Relaxed structures from a DFT study of the aqueous cleavage of the Si-O bond of Si(OH)F2-OSiH3 (a cluster model of SiO2) by H3PO4 with H3O⁺; 3 further explicit waters, its parts already together

They can include metastable forms and fragments. Learned potentials proposed many of the starting structures.

The reactants' complex (2 F, 16 H, 10 O, 1 P and 2 Si atoms, charge +1, singlet), relaxed in B3LYP-D4 in a continuum of water:
31
pbc="F F F"
O 2.337 -0.8 0.694
Si 1.724 -2.216 0.243
F 1.607 -2.299 -1.349
F 2.789 -3.332 0.648
O 0.302 -2.583 0.856
Si -0.914 -2.638 1.979
O -1.284 0.401 0.564
P -0.252 1.587 0.565
O 0.005 1.92 2.053
O -0.955 2.88 0.032
O 0.981 1.235 -0.229
O -1.492 -0.965 -1.73
O -1.152 2.887 -2.642
O 1.649 0.358 3.219
O 0.295 0.697 -2.656
H 1.899 0.026 0.325
H -2.2 -2.477 1.27
H -0.719 -1.566 2.977
H -0.858 -3.963 2.637
H -1.378 -0.118 -0.287
H 0.665 1.299 2.555
H -1.065 2.93 -0.964
H -2.373 -0.923 -2.138
H -0.382 -0.027 -2.448
H -1.276 -1.91 -1.663
H -2.063 2.803 -2.973
H -0.789 3.677 -3.077
H 2.05 -0.14 2.476
H 2.384 0.841 3.632
H -0.254 1.531 -2.823
H 0.719 0.884 -1.745

The products' complex (2 F, 16 H, 10 O, 1 P and 2 Si atoms, charge +1, singlet), relaxed in B3LYP-D4 in a continuum of water:
31
pbc="F F F"
O 1.633 -2.308 1.237
Si 1.015 -1.518 2.468
F 2.078 -1.522 3.65
F -0.296 -2.198 3.06
O -1.76 -0.944 -0.356
Si -2.9 -1.331 0.788
O -0.227 2.16 1.152
P 1.054 1.398 1.567
O 2.081 1.229 0.509
O 1.575 2.117 2.865
O 0.574 0.02 2.166
O 0.375 1.619 -3.197
O 1.872 0.042 -1.744
O 0.515 -2.049 -1.112
O -1.348 1.623 -1.076
H 1.222 -2.285 0.32
H -4.269 -1.106 0.26
H -2.702 -2.765 1.09
H -2.716 -0.513 2.011
H -0.646 1.959 0.234
H 1.953 0.522 -0.844
H 1.974 2.996 2.731
H 1.327 0.638 -2.353
H 0.034 1.239 -4.024
H 0.793 2.46 -3.447
H 1.336 -0.811 -1.574
H -0.775 1.692 -1.88
H -0.406 -1.73 -0.892
H -1.662 0.001 -0.644
H -2.134 2.167 -1.247
H 0.43 -2.803 -1.717

An intermediate (2 F, 16 H, 10 O, 1 P and 2 Si atoms, charge +1, singlet), relaxed in B3LYP-D4 in a continuum of water:
31
pbc="F F F"
O -0.463 -1.673 2.646
Si 0.752 -1.308 1.564
F 1.879 -0.16 1.879
F 1.769 -2.49 2.216
O 0.811 -1.971 0.042
Si 1.564 -3.36 -0.506
O -2.409 0.085 -0.405
P -1.74 0.483 0.939
O -2.509 -0.17 2.124
O -1.904 2.007 1.143
O -0.286 0.045 0.951
O -0.457 -0.571 -1.953
O -1.493 3.392 -1.018
O 2.166 1.995 0.054
O 0.503 1.854 -1.852
H -0.303 -2.417 3.247
H 1.047 -4.548 0.208
H 3.031 -3.255 -0.351
H 1.216 -3.445 -1.943
H -1.751 -0.219 -1.12
H -1.93 -0.881 2.539
H -1.773 2.588 0.32
H 0.053 -1.127 -1.312
H 0.152 0.909 -1.944
H -0.525 -1.067 -2.785
H -1.226 4.316 -0.875
H -2.266 3.427 -1.607
H 2.076 1.272 0.704
H 3.089 1.966 -0.243
H -0.266 2.446 -1.587
H 1.193 1.877 -1.075

An intermediate (2 F, 16 H, 10 O, 1 P and 2 Si atoms, charge +1, singlet), relaxed in B3LYP-D4 in a continuum of water:
31
pbc="F F F"
O 1.015 -2.25 0.787
Si 0.223 -1.083 1.646
F 1.35 -1.029 2.868
F -0.957 -1.516 2.676
O -1.114 -1.136 0.327
Si -2.409 -2.244 0.229
O 0.609 2.99 1.039
P 1.43 1.669 1.09
O 2.332 1.404 -0.06
O 2.31 1.799 2.388
O 0.366 0.538 1.277
O -1.144 0.616 -1.539
O 1.371 0.307 -2.176
O 1.473 -2.204 -1.907
O -1.471 3.093 -0.52
H 1.829 -2.576 1.203
H -1.891 -3.547 0.68
H -3.519 -1.771 1.08
H -2.796 -2.257 -1.196
H -0.193 3.035 0.422
H 0.385 0.478 -2.04
H 1.833 2.001 3.213
H 1.479 -0.726 -2.097
H -1.805 0.42 -2.223
H -1.335 1.533 -1.209
H 1.816 0.73 -1.361
H -1.435 3.817 -1.167
H 1.3 -2.31 -0.94
H -1.099 -0.407 -0.402
H -2.295 3.23 -0.022
H 2.343 -2.604 -2.065
